Relaxed structures from a DFT study of N on C's site at the C core of the basal 90° Shockley partial in SiC (P63mc)

They can include metastable forms and reference structures, such as a clean host or a free molecule. Learned potentials proposed many of the starting structures, and made any amorphous part.

The defect in the dipole's cell (C447NSi448, net moment 0.9 μB), relaxed in r2SCAN:
896
Lattice="19.5527 -20.1928 -1.5565 17.7566 20.1928 1.5522 0 0 12.3107" pbc="T T T"
C 8.88 -5.479 -0.051
C 17.58 -17.966 -0.015
Si 19.371 -17.342 -0.009
C 19.458 -15.449 -0.012
Si 15.943 -14.796 -0.011
Si 21.246 -14.825 -0.013
C 15.973 -12.904 -0.011
C 21.289 -12.921 -0.014
Si 14.21 -12.276 -0.011
Si 19.517 -12.289 -0.012
Si 24.856 -12.31 -0.021
C 14.205 -10.401 -0.012
C 19.522 -10.395 -0.012
C 24.867 -10.398 -0.015
Si 12.432 -9.791 -0.013
Si 17.745 -9.766 -0.011
Si 23.085 -9.755 -0.013
Si 28.432 -9.76 -0.016
C 12.411 -7.915 -0.018
C 17.72 -7.872 -0.01
C 23.076 -7.844 -0.01
C 28.442 -7.831 -0.009
Si 8.879 -7.35 -0.03
Si 14.173 -7.284 -0.011
Si 19.491 -7.241 -0.009
Si 24.858 -7.198 -0.009
Si 30.234 -7.205 -0.017
C 14.129 -5.405 -0.008
C 19.435 -5.35 -0.008
C 24.829 -5.285 -0.003
C 30.261 -5.288 -0.021
Si 10.647 -4.889 -0.013
Si 5.402 -4.818 -0.027
Si 15.876 -4.748 -0.006
Si 21.202 -4.706 -0.009
Si 32.081 -4.689 -0.012
Si 26.619 -4.617 0.031
C 10.63 -3.054 0.01
C 5.512 -2.932 -0.012
C 15.771 -2.857 0.001
C 21.085 -2.81 -0.011
C 32.164 -2.784 -0.017
Si 13.991 -2.251 0.005
Si 3.792 -2.237 0.013
Si 19.266 -2.197 -0.005
Si 24.642 -2.115 0.012
Si 30.375 -2.107 -0.029
C 13.782 -0.365 0.027
C 19.054 -0.312 -0.003
C 36.013 -0.306 -0.007
C 26.564 -2.683 0.091
C 4.058 -0.349 0.07
Si 11.992 0.235 0.072
Si 5.926 0.251 0.111
Si 27.17 0.538 0.371
Si 9.408 0.215 1.203
N 8.053 -3.046 1.39
Si 25.079 0.535 1.404
C 8.964 2.091 1.414
C 20.232 -17.981 1.531
C 22.122 -15.467 1.527
C 16.809 -15.432 1.526
Si 23.922 -14.851 1.52
Si 18.588 -14.811 1.526
C 13.328 -12.881 1.528
C 18.628 -12.913 1.526
C 23.958 -12.939 1.52
Si 16.861 -12.283 1.526
Si 22.182 -12.296 1.524
C 11.549 -10.408 1.527
C 16.861 -10.398 1.527
C 22.192 -10.394 1.526
C 27.54 -10.408 1.522
Si 9.774 -9.808 1.524
Si 15.087 -9.778 1.527
Si 20.41 -9.762 1.528
Si 25.761 -9.754 1.524
C 9.764 -7.937 1.512
C 15.063 -7.893 1.526
C 20.391 -7.861 1.529
C 25.762 -7.831 1.529
Si 11.533 -7.328 1.527
Si 16.826 -7.257 1.529
Si 22.168 -7.225 1.529
Si 27.548 -7.187 1.534
C 11.509 -5.464 1.53
C 6.26 -5.441 1.516
C 16.771 -5.371 1.532
C 22.118 -5.33 1.531
C 27.556 -5.267 1.546
Si 8.021 -4.898 1.468
Si 13.246 -4.787 1.531
Si 18.527 -4.726 1.532
Si 23.892 -4.675 1.533
Si 29.384 -4.655 1.532
C 2.893 -2.874 1.54
C 13.165 -2.896 1.542
C 18.411 -2.833 1.534
C 23.775 -2.78 1.536
C 29.455 -2.759 1.533
Si 6.353 -2.359 1.53
Si 11.404 -2.299 1.529
Si 16.611 -2.216 1.542
Si 21.938 -2.174 1.533
Si 33.118 -2.173 1.527
C 1.346 -0.319 1.549
C 21.691 -0.292 1.53
C 33.363 -0.282 1.5
Si 19.893 0.329 1.54
Si 35.162 0.337 1.522
Si 29.928 0.396 1.524
C 3.354 2.192 1.548
C 14.38 2.179 1.549
C 19.723 2.221 1.542
Si 5.177 2.797 1.539
Si 10.751 2.761 1.516
Si 16.153 2.823 1.545
Si 21.468 2.865 1.54
Si 31.86 2.893 1.543
C 5.251 4.696 1.534
C 10.688 4.66 1.529
C 16.067 4.713 1.542
C 21.396 4.751 1.545
C 31.923 4.781 1.543
Si 7.056 5.309 1.508
Si 12.469 5.317 1.538
Si 17.838 5.355 1.542
Si 28.428 5.458 1.548
C 7.082 7.23 1.525
C 12.445 7.227 1.54
C 17.798 7.251 1.543
C 23.119 7.284 1.548
C 28.427 7.324 1.543
Si 10.655 7.855 1.537
Si 16.013 7.87 1.543
Si 21.341 7.887 1.545
Si 26.652 7.915 1.549
C 10.658 9.773 1.541
C 16.007 9.764 1.543
C 21.329 9.767 1.543
C 26.644 9.78 1.54
Si 14.228 10.402 1.543
Si 19.556 10.395 1.543
Si 24.867 10.382 1.541
C 14.251 12.308 1.546
C 19.572 12.286 1.545
C 24.865 12.255 1.536
Si 16.039 12.929 1.546
Si 21.344 12.896 1.541
C 16.096 14.823 1.549
C 21.39 14.78 1.543
Si 17.89 15.449 1.549
Si 27.661 -2.092 1.607
C 11.155 -0.417 1.594
C 16.39 -0.331 1.558
Si 3.15 0.306 1.567
Si 14.571 0.287 1.583
C 30.084 2.289 1.558
C 24.91 2.388 1.551
Si 26.663 2.991 1.602
C 26.666 4.848 1.574
Si 23.147 5.404 1.551
C 18.007 17.344 1.555
Si 16.257 17.995 1.552
C 6.756 -0.551 1.747
C 28.156 -0.238 1.737
C 8.282 -0.567 2.45
Si 8.812 -2.355 2.921
Si 8.88 -7.342 3.045
C 8.874 -5.463 3.017
Si 10.624 -4.836 3.05
C 10.559 -2.941 3.041
Si 24.683 -2.119 3.044
C 24.408 -0.236 3.001
C 30.821 -0.249 3.014
Si 22.553 0.36 3.049
Si 7.939 2.724 2.969
C 7.956 4.641 3.024
C 17.576 -17.965 3.065
Si 19.367 -17.342 3.066
C 19.455 -15.448 3.066
Si 15.953 -14.784 3.066
Si 21.244 -14.824 3.065
C 15.98 -12.897 3.067
C 21.287 -12.92 3.063
Si 14.212 -12.279 3.068
Si 19.515 -12.289 3.066
Si 24.858 -12.312 3.057
C 14.208 -10.404 3.067
C 19.522 -10.395 3.067
C 24.868 -10.399 3.063
Si 12.434 -9.796 3.065
Si 17.744 -9.768 3.067
Si 23.085 -9.756 3.065
Si 28.432 -9.759 3.063
C 12.418 -7.925 3.061
C 17.719 -7.874 3.068
C 23.076 -7.845 3.068
C 28.442 -7.83 3.073
Si 14.175 -7.285 3.064
Si 19.49 -7.242 3.068
Si 24.858 -7.199 3.068
Si 30.234 -7.205 3.075
C 14.132 -5.406 3.065
C 19.434 -5.352 3.071
C 24.831 -5.288 3.069
C 30.263 -5.289 3.084
Si 5.402 -4.825 3.072
Si 15.876 -4.746 3.071
Si 21.199 -4.708 3.07
Si 32.087 -4.697 3.074
Si 26.622 -4.62 3.075
C 5.51 -2.948 3.068
C 15.768 -2.853 3.078
C 21.079 -2.815 3.071
C 32.183 -2.803 3.078
C 26.572 -2.687 3.078
Si 3.783 -2.247 3.077
Si 13.982 -2.245 3.086
Si 19.263 -2.199 3.074
Si 30.413 -2.111 3.07
C 3.977 -0.355 3.106
C 13.698 -0.365 3.14
C 19.044 -0.315 3.073
C 36.002 -0.303 3.074
Si 5.763 0.237 3.138
Si 0.504 0.323 3.092
Si 17.246 0.312 3.086
Si 32.565 0.361 3.051
C 6.07 2.122 3.059
C 11.661 2.121 3.085
C 17.068 2.205 3.082
C 22.353 2.248 3.081
C 32.711 2.255 3.076
C 27.527 2.378 3.148
Si 2.485 2.829 3.09
Si 13.453 2.785 3.089
Si 18.824 2.844 3.079
Si 24.071 2.93 3.101
Si 34.488 2.871 3.076
Si 29.278 2.998 3.092
C 13.377 4.682 3.08
C 18.741 4.731 3.081
C 24.031 4.803 3.101
C 29.301 4.852 3.083
Si 9.758 5.279 3.064
Si 15.157 5.336 3.082
Si 20.5 5.373 3.082
Si 25.784 5.445 3.107
Si 31.074 5.435 3.082
C 9.761 7.208 3.074
C 15.123 7.239 3.081
C 20.463 7.263 3.083
C 25.77 7.313 3.091
Si 7.98 7.864 3.068
Si 13.333 7.861 3.081
Si 18.682 7.877 3.082
Si 23.994 7.903 3.086
Si 29.313 7.918 3.083
C 13.332 9.767 3.082
C 18.672 9.765 3.082
C 23.984 9.773 3.08
Si 11.552 10.42 3.081
Si 16.897 10.399 3.082
Si 22.211 10.39 3.081
C 11.568 12.343 3.084
C 16.919 12.297 3.084
C 22.219 12.275 3.08
Si 18.697 12.917 3.084
Si 23.99 12.865 3.074
Si 13.365 12.951 3.083
C 18.754 14.806 3.086
C 13.412 14.851 3.085
Si 20.535 15.426 3.085
Si 15.221 15.467 3.087
C 15.33 17.364 3.088
Si 18.91 17.981 3.093
Si 11.825 0.226 3.188
Si 27.877 0.565 3.443
Si 8.338 0.214 4.298
C 8.052 -3.011 4.487
Si 29.971 0.54 4.472
C 8.794 2.075 4.495
C 20.232 -17.979 4.605
Si 22.038 -17.357 4.609
C 22.122 -15.464 4.601
C 16.807 -15.435 4.605
Si 23.92 -14.852 4.594
Si 18.588 -14.811 4.606
C 13.324 -12.888 4.607
C 18.627 -12.913 4.605
C 23.959 -12.94 4.595
Si 16.861 -12.282 4.607
Si 22.182 -12.296 4.601
C 11.55 -10.408 4.604
C 16.861 -10.397 4.607
C 22.192 -10.394 4.604
C 27.539 -10.409 4.599
Si 9.774 -9.808 4.599
Si 15.087 -9.776 4.605
Si 20.411 -9.762 4.605
Si 25.761 -9.753 4.602
C 9.763 -7.939 4.583
C 15.061 -7.89 4.605
C 20.392 -7.86 4.607
C 25.76 -7.829 4.607
Si 11.53 -7.324 4.59
Si 16.825 -7.257 4.607
Si 22.17 -7.223 4.607
Si 27.544 -7.178 4.612
C 6.255 -5.464 4.599
C 11.505 -5.457 4.583
C 16.77 -5.371 4.61
C 22.124 -5.324 4.608
C 27.534 -5.243 4.625
Si 8.015 -4.872 4.565
Si 13.249 -4.798 4.604
Si 18.526 -4.726 4.61
Si 23.903 -4.668 4.607
Si 29.339 -4.604 4.609
C 2.897 -2.869 4.618
C 13.174 -2.918 4.609
C 18.409 -2.833 4.613
C 23.809 -2.765 4.599
C 29.338 -2.631 4.605
Si 11.411 -2.362 4.627
Si 6.371 -2.294 4.614
Si 16.611 -2.216 4.618
Si 21.95 -2.172 4.603
Si 33.128 -2.174 4.608
C 1.363 -0.32 4.638
C 16.403 -0.331 4.624
C 21.691 -0.292 4.58
C 33.362 -0.283 4.606
Si 14.595 0.289 4.641
Si 19.891 0.328 4.602
Si 35.16 0.338 4.617
Si 25.118 0.388 4.6
C 3.368 2.186 4.631
C 14.395 2.181 4.623
C 19.718 2.221 4.617
C 24.957 2.287 4.632
C 30.142 2.391 4.621
Si 10.682 2.687 4.596
Si 5.199 2.781 4.626
Si 16.16 2.825 4.621
Si 21.462 2.865 4.617
Si 31.894 2.936 4.618
C 10.655 4.619 4.609
C 5.259 4.684 4.611
C 16.072 4.714 4.619
C 21.393 4.752 4.621
C 26.663 4.835 4.649
C 31.942 4.809 4.619
Si 7.063 5.294 4.585
Si 12.452 5.297 4.616
Si 17.84 5.356 4.62
Si 23.141 5.416 4.627
Si 28.428 5.447 4.631
C 7.084 7.221 4.603
C 12.437 7.215 4.617
C 17.8 7.252 4.621
C 23.115 7.292 4.624
C 28.427 7.318 4.624
Si 10.654 7.855 4.614
Si 16.014 7.87 4.62
Si 21.339 7.89 4.622
Si 26.653 7.914 4.627
C 10.658 9.773 4.618
C 16.007 9.765 4.621
C 21.327 9.768 4.62
C 26.644 9.778 4.616
Si 14.229 10.405 4.62
Si 19.555 10.395 4.621
Si 24.869 10.383 4.618
C 14.251 12.311 4.622
C 19.571 12.286 4.622
C 24.866 12.259 4.612
Si 16.039 12.93 4.623
Si 21.343 12.895 4.622
C 16.096 14.824 4.625
C 21.388 14.777 4.621
Si 17.89 15.451 4.626
C 18.006 17.348 4.631
Si 16.253 17.996 4.629
Si 27.38 -2.064 4.673
C 6.595 -0.405 4.68
Si 3.178 0.3 4.663
Si 26.669 2.973 4.675
C 11.022 -0.537 4.835
C 26.893 -0.231 4.798
C 9.481 -0.559 5.511
Si 8.974 -2.384 5.972
C 17.581 -17.966 6.14
Si 19.372 -17.342 6.146
C 19.458 -15.449 6.144
Si 15.943 -14.796 6.144
Si 21.246 -14.826 6.142
C 15.973 -12.904 6.144
C 21.289 -12.921 6.142
Si 14.21 -12.276 6.144
Si 19.517 -12.289 6.143
Si 24.856 -12.31 6.134
C 14.205 -10.4 6.143
C 19.522 -10.395 6.144
C 24.867 -10.398 6.14
Si 12.431 -9.791 6.142
Si 17.745 -9.766 6.145
Si 23.085 -9.756 6.143
Si 28.432 -9.76 6.139
C 12.41 -7.915 6.138
C 17.72 -7.872 6.146
C 23.076 -7.844 6.146
C 28.442 -7.831 6.146
Si 8.881 -7.355 6.123
Si 14.172 -7.283 6.144
Si 19.49 -7.241 6.146
Si 24.858 -7.198 6.146
Si 30.234 -7.205 6.138
C 8.887 -5.503 6.094
C 14.127 -5.405 6.147
C 19.435 -5.35 6.148
C 30.261 -5.288 6.134
Si 10.644 -4.888 6.139
Si 5.403 -4.814 6.137
Si 15.874 -4.748 6.149
Si 21.201 -4.706 6.147
Si 32.081 -4.689 6.143
C 10.649 -3.057 6.146
C 5.49 -2.927 6.136
C 21.084 -2.81 6.145
C 32.165 -2.784 6.139
Si 30.376 -2.107 6.126
C 24.232 -0.26 6.104
C 36.014 -0.306 6.148
C 30.643 -0.216 6.079
Si 22.489 0.351 6.129
Si 32.499 0.372 6.125
C 11.685 2.121 6.141
Si 7.947 2.721 6.088
C 7.959 4.643 6.123
Si 9.759 5.284 6.143
Si 7.98 7.864 6.145
C 24.829 -5.285 6.152
Si 26.619 -4.617 6.186
C 15.769 -2.857 6.156
C 26.564 -2.683 6.246
Si 13.986 -2.252 6.158
Si 3.787 -2.235 6.165
Si 19.265 -2.197 6.15
Si 24.642 -2.115 6.167
C 13.781 -0.366 6.182
C 4.056 -0.347 6.223
C 19.053 -0.312 6.153
Si 11.989 0.231 6.226
Si 0.499 0.325 6.165
Si 17.24 0.311 6.166
C 6.099 2.139 6.179
C 17.066 2.204 6.163
C 22.345 2.247 6.152
C 32.699 2.256 6.155
C 27.515 2.355 6.227
Si 13.463 2.796 6.153
Si 18.824 2.841 6.159
Si 24.065 2.934 6.155
Si 29.27 2.947 6.175
Si 34.483 2.866 6.157
C 13.382 4.688 6.155
C 18.74 4.729 6.159
C 24.028 4.804 6.159
C 29.294 4.821 6.169
Si 15.159 5.338 6.156
Si 20.5 5.372 6.161
Si 25.784 5.443 6.181
Si 31.066 5.423 6.16
C 9.762 7.211 6.151
C 15.124 7.24 6.158
C 20.463 7.262 6.161
C 25.77 7.312 6.168
Si 13.334 7.86 6.155
Si 18.682 7.877 6.16
Si 23.994 7.902 6.163
Si 29.313 7.919 6.16
C 13.334 9.765 6.158
C 18.672 9.765 6.16
C 23.984 9.771 6.157
Si 11.554 10.415 6.158
Si 16.897 10.398 6.16
Si 22.21 10.388 6.159
C 11.574 12.332 6.162
C 16.918 12.297 6.162
C 22.216 12.269 6.158
Si 13.368 12.949 6.163
Si 18.697 12.917 6.162
Si 23.988 12.861 6.156
C 13.418 14.847 6.167
C 18.753 14.807 6.163
Si 20.536 15.428 6.164
Si 15.224 15.466 6.165
C 15.336 17.363 6.168
Si 18.914 17.981 6.173
Si 5.93 0.249 6.274
Si 27.17 0.538 6.526
Si 9.402 0.21 7.358
C 8.069 -3.028 7.52
Si 8.025 -4.878 7.614
Si 25.079 0.535 7.559
C 8.965 2.095 7.566
C 20.233 -17.981 7.687
C 22.123 -15.467 7.683
C 16.809 -15.432 7.682
Si 23.922 -14.85 7.675
Si 18.588 -14.811 7.681
C 13.328 -12.881 7.684
C 18.628 -12.913 7.682
C 23.959 -12.939 7.675
Si 16.861 -12.283 7.682
Si 22.183 -12.296 7.68
C 11.549 -10.408 7.682
C 16.861 -10.398 7.682
C 22.192 -10.394 7.682
C 27.54 -10.408 7.677
Si 9.774 -9.808 7.68
Si 15.086 -9.777 7.683
Si 20.41 -9.762 7.683
Si 25.761 -9.754 7.68
C 9.763 -7.94 7.669
C 15.061 -7.892 7.682
C 20.391 -7.861 7.685
C 25.762 -7.831 7.684
Si 11.529 -7.325 7.683
Si 16.825 -7.257 7.685
Si 22.168 -7.225 7.685
Si 27.548 -7.187 7.689
C 6.255 -5.457 7.671
C 11.506 -5.463 7.687
C 16.77 -5.371 7.688
C 22.118 -5.33 7.686
C 27.557 -5.267 7.702
Si 13.241 -4.787 7.686
Si 18.526 -4.726 7.687
Si 23.892 -4.675 7.689
Si 29.384 -4.655 7.688
C 2.89 -2.873 7.696
C 13.163 -2.896 7.698
C 18.409 -2.833 7.69
C 23.775 -2.78 7.691
C 29.455 -2.759 7.688
Si 6.369 -2.354 7.681
Si 11.395 -2.308 7.683
Si 16.607 -2.216 7.697
Si 21.938 -2.174 7.688
Si 33.119 -2.173 7.682
C 11.15 -0.422 7.747
C 1.345 -0.318 7.704
C 16.388 -0.331 7.714
C 21.691 -0.292 7.686
C 33.363 -0.282 7.655
Si 3.149 0.306 7.721
Si 14.568 0.286 7.738
Si 19.892 0.328 7.696
Si 35.163 0.337 7.678
Si 29.928 0.396 7.679
C 3.354 2.193 7.704
C 14.379 2.177 7.705
C 19.723 2.221 7.697
C 30.084 2.289 7.713
C 24.91 2.388 7.707
Si 5.178 2.799 7.694
Si 10.749 2.76 7.67
Si 16.152 2.822 7.701
Si 21.468 2.865 7.695
Si 31.86 2.893 7.698
C 5.251 4.697 7.689
C 10.688 4.66 7.684
C 16.067 4.712 7.697
C 21.396 4.75 7.7
C 26.666 4.848 7.729
C 31.923 4.78 7.698
Si 7.057 5.308 7.663
Si 12.469 5.317 7.693
Si 17.837 5.355 7.698
Si 23.147 5.404 7.706
Si 28.428 5.457 7.703
C 7.082 7.229 7.68
C 12.445 7.227 7.695
C 17.798 7.25 7.698
C 23.119 7.284 7.703
C 28.427 7.324 7.698
Si 10.656 7.855 7.692
Si 16.013 7.87 7.698
Si 21.341 7.886 7.7
Si 26.653 7.915 7.704
C 10.658 9.773 7.696
C 16.007 9.764 7.699
C 21.328 9.765 7.698
C 26.644 9.779 7.694
Si 14.228 10.402 7.698
Si 19.556 10.395 7.699
Si 24.867 10.381 7.696
C 14.251 12.308 7.701
C 19.571 12.286 7.7
C 24.865 12.251 7.691
Si 16.039 12.929 7.701
Si 21.344 12.896 7.698
C 16.096 14.822 7.704
C 21.388 14.779 7.698
Si 17.89 15.449 7.704
C 18.008 17.344 7.709
Si 16.257 17.995 7.706
Si 27.661 -2.092 7.762
Si 26.663 2.991 7.758
C 6.744 -0.522 7.911
C 28.156 -0.238 7.892
C 8.274 -0.526 8.628
Si 8.808 -2.349 9.061
Si 7.939 2.726 9.124
C 17.576 -17.965 9.22
Si 19.367 -17.342 9.222
C 19.456 -15.448 9.221
Si 15.953 -14.784 9.222
Si 21.244 -14.823 9.221
C 15.98 -12.897 9.222
C 21.287 -12.92 9.219
Si 14.212 -12.278 9.224
Si 19.515 -12.289 9.221
Si 24.858 -12.312 9.212
C 14.207 -10.403 9.223
C 19.522 -10.395 9.222
C 24.868 -10.399 9.218
Si 12.434 -9.795 9.221
Si 17.744 -9.768 9.222
Si 23.085 -9.756 9.22
Si 28.432 -9.759 9.219
C 12.416 -7.924 9.217
C 17.719 -7.874 9.223
C 23.076 -7.845 9.223
C 28.442 -7.83 9.229
Si 8.88 -7.34 9.202
Si 14.174 -7.284 9.22
Si 19.489 -7.242 9.224
Si 24.858 -7.199 9.223
Si 30.234 -7.205 9.23
C 8.875 -5.476 9.179
C 14.129 -5.406 9.222
C 19.433 -5.352 9.226
C 24.831 -5.288 9.224
C 30.263 -5.289 9.239
Si 5.404 -4.82 9.218
Si 10.616 -4.83 9.206
Si 15.873 -4.746 9.227
Si 21.199 -4.708 9.225
Si 32.087 -4.697 9.229
Si 26.622 -4.62 9.231
C 5.496 -2.943 9.228
C 10.569 -2.935 9.216
C 15.765 -2.853 9.235
C 21.078 -2.815 9.226
C 32.184 -2.803 9.233
C 26.572 -2.687 9.234
Si 3.782 -2.245 9.234
Si 13.976 -2.247 9.243
Si 19.262 -2.199 9.229
Si 24.683 -2.119 9.2
Si 30.413 -2.111 9.225
C 19.043 -0.314 9.228
C 36.002 -0.303 9.23
C 24.409 -0.236 9.156
C 30.821 -0.249 9.17
Si 0.504 0.323 9.248
Si 17.245 0.312 9.241
Si 22.553 0.36 9.205
Si 32.565 0.361 9.206
C 6.067 2.133 9.219
C 11.659 2.119 9.241
C 17.068 2.205 9.237
C 22.353 2.248 9.236
C 32.712 2.255 9.231
Si 2.485 2.829 9.245
Si 13.451 2.784 9.244
Si 18.824 2.844 9.234
Si 34.488 2.871 9.231
Si 29.278 2.998 9.248
C 7.956 4.643 9.18
C 13.376 4.681 9.235
C 18.74 4.731 9.236
C 29.301 4.852 9.238
Si 9.758 5.28 9.219
Si 15.156 5.336 9.237
Si 20.5 5.373 9.238
Si 31.074 5.435 9.237
C 9.761 7.208 9.229
C 15.123 7.239 9.237
C 20.463 7.263 9.238
C 25.771 7.314 9.247
Si 7.98 7.864 9.224
Si 13.333 7.861 9.236
Si 18.683 7.877 9.237
Si 23.994 7.903 9.242
Si 29.313 7.918 9.238
C 13.332 9.767 9.238
C 18.672 9.765 9.237
C 23.983 9.771 9.236
Si 11.552 10.42 9.236
Si 16.897 10.398 9.238
Si 22.21 10.388 9.236
C 11.568 12.343 9.24
C 16.918 12.296 9.239
C 22.216 12.27 9.236
Si 18.697 12.917 9.239
Si 23.987 12.866 9.229
Si 13.366 12.951 9.239
C 18.753 14.806 9.242
C 13.412 14.851 9.24
Si 20.535 15.427 9.24
Si 15.222 15.467 9.242
C 15.331 17.364 9.243
Si 18.91 17.981 9.249
C 3.972 -0.352 9.262
C 13.694 -0.367 9.297
Si 5.758 0.249 9.293
Si 11.819 0.223 9.339
C 27.527 2.378 9.304
Si 24.071 2.93 9.256
C 24.031 4.803 9.256
Si 25.784 5.445 9.263
Si 27.877 0.565 9.598
Si 8.329 0.225 10.446
Si 29.971 0.54 10.627
C 9.762 -7.935 10.745
Si 11.529 -7.322 10.747
C 11.502 -5.454 10.742
Si 8.012 -4.87 10.71
C 8.049 -3.006 10.673
C 21.691 -0.292 10.735
C 8.794 2.082 10.656
Si 7.064 5.295 10.741
C 20.231 -17.979 10.761
Si 22.037 -17.357 10.764
C 22.122 -15.464 10.757
C 16.807 -15.435 10.761
Si 23.92 -14.851 10.75
Si 18.588 -14.81 10.762
C 13.324 -12.888 10.762
C 18.627 -12.913 10.761
C 23.958 -12.939 10.751
Si 16.861 -12.282 10.762
Si 22.182 -12.296 10.757
C 11.549 -10.407 10.76
C 16.861 -10.397 10.762
C 22.192 -10.394 10.759
C 27.539 -10.409 10.754
Si 9.773 -9.806 10.756
Si 15.087 -9.776 10.761
Si 20.411 -9.762 10.761
Si 25.761 -9.753 10.758
C 15.061 -7.89 10.76
C 20.392 -7.86 10.762
C 25.76 -7.829 10.762
Si 16.825 -7.257 10.762
Si 22.17 -7.223 10.762
Si 27.544 -7.178 10.768
C 6.254 -5.464 10.752
C 16.77 -5.371 10.765
C 22.125 -5.324 10.764
C 27.534 -5.243 10.78
Si 13.248 -4.799 10.761
Si 18.526 -4.726 10.765
Si 23.903 -4.668 10.762
Si 29.339 -4.604 10.764
C 2.9 -2.868 10.779
C 13.172 -2.918 10.775
C 18.409 -2.833 10.768
C 23.809 -2.765 10.754
C 29.338 -2.631 10.76
Si 11.411 -2.361 10.784
Si 6.367 -2.287 10.756
Si 16.611 -2.216 10.773
Si 21.95 -2.172 10.758
Si 33.128 -2.174 10.764
Si 27.381 -2.063 10.829
C 6.588 -0.401 10.836
C 1.362 -0.32 10.796
C 16.402 -0.331 10.779
C 33.362 -0.283 10.761
Si 3.176 0.301 10.817
Si 14.595 0.289 10.795
Si 19.891 0.328 10.757
Si 35.161 0.338 10.772
Si 25.118 0.388 10.755
C 3.368 2.187 10.788
C 14.395 2.181 10.778
C 19.718 2.221 10.772
C 24.957 2.287 10.788
C 30.142 2.391 10.776
Si 10.681 2.689 10.751
Si 5.198 2.785 10.782
Si 16.16 2.825 10.776
Si 21.462 2.865 10.772
Si 31.894 2.936 10.773
Si 26.669 2.973 10.831
C 10.655 4.62 10.765
C 5.258 4.687 10.769
C 16.071 4.714 10.774
C 21.393 4.752 10.776
C 26.663 4.835 10.805
C 31.942 4.809 10.774
Si 12.452 5.298 10.771
Si 17.84 5.356 10.775
Si 23.141 5.416 10.783
Si 28.428 5.447 10.787
C 7.084 7.222 10.759
C 12.437 7.216 10.773
C 17.8 7.252 10.776
C 23.115 7.292 10.78
C 28.427 7.318 10.779
Si 10.654 7.856 10.769
Si 16.014 7.87 10.775
Si 21.339 7.889 10.777
Si 26.653 7.914 10.783
C 10.658 9.773 10.773
C 16.007 9.765 10.776
C 21.327 9.767 10.776
C 26.644 9.778 10.773
Si 14.229 10.405 10.776
Si 19.555 10.395 10.776
Si 24.868 10.383 10.773
C 14.251 12.311 10.778
C 19.57 12.285 10.777
C 24.866 12.256 10.768
Si 16.039 12.93 10.778
Si 21.343 12.896 10.775
C 16.096 14.824 10.78
C 21.387 14.777 10.776
Si 17.89 15.451 10.781
C 18.008 17.348 10.788
Si 16.254 17.996 10.785
C 11.018 -0.536 10.998
C 26.893 -0.231 10.954
C 9.472 -0.545 11.675
Si 8.985 -2.371 12.102
C 30.643 -0.216 12.234
Si 7.948 2.723 12.245
C 24.232 -0.26 12.259
Si 0.498 0.325 12.321
Si 17.241 0.311 12.321
Si 22.489 0.351 12.285
Si 32.499 0.372 12.28
C 6.1 2.138 12.337
C 11.685 2.123 12.296
C 17.066 2.204 12.318
C 22.345 2.247 12.307
C 32.699 2.256 12.31
Si 13.464 2.798 12.308
Si 18.824 2.841 12.314
Si 24.065 2.934 12.31
Si 29.27 2.947 12.331
Si 34.482 2.866 12.312
C 7.959 4.643 12.28
C 13.382 4.689 12.31
C 18.74 4.729 12.315
C 24.028 4.804 12.315
C 29.294 4.821 12.324
Si 9.759 5.285 12.298
Si 15.16 5.339 12.311
Si 20.5 5.372 12.316
Si 25.784 5.443 12.337
Si 31.066 5.424 12.315
C 9.762 7.211 12.306
C 15.124 7.24 12.313
C 20.463 7.262 12.316
C 25.77 7.312 12.323
Si 7.98 7.864 12.301
Si 13.334 7.86 12.311
Si 18.683 7.877 12.315
Si 23.994 7.902 12.319
Si 29.313 7.92 12.315
C 13.334 9.765 12.313
C 18.672 9.765 12.315
C 23.984 9.772 12.313
Si 11.554 10.415 12.313
Si 16.897 10.399 12.315
Si 22.21 10.388 12.314
C 11.574 12.332 12.318
C 16.918 12.297 12.317
C 22.216 12.269 12.313
Si 13.368 12.949 12.319
Si 18.698 12.918 12.316
Si 23.987 12.861 12.306
C 13.418 14.847 12.322
C 18.754 14.808 12.319
Si 20.536 15.428 12.317
Si 15.224 15.466 12.321
C 15.336 17.363 12.324
Si 18.915 17.981 12.331
C 27.515 2.355 12.382
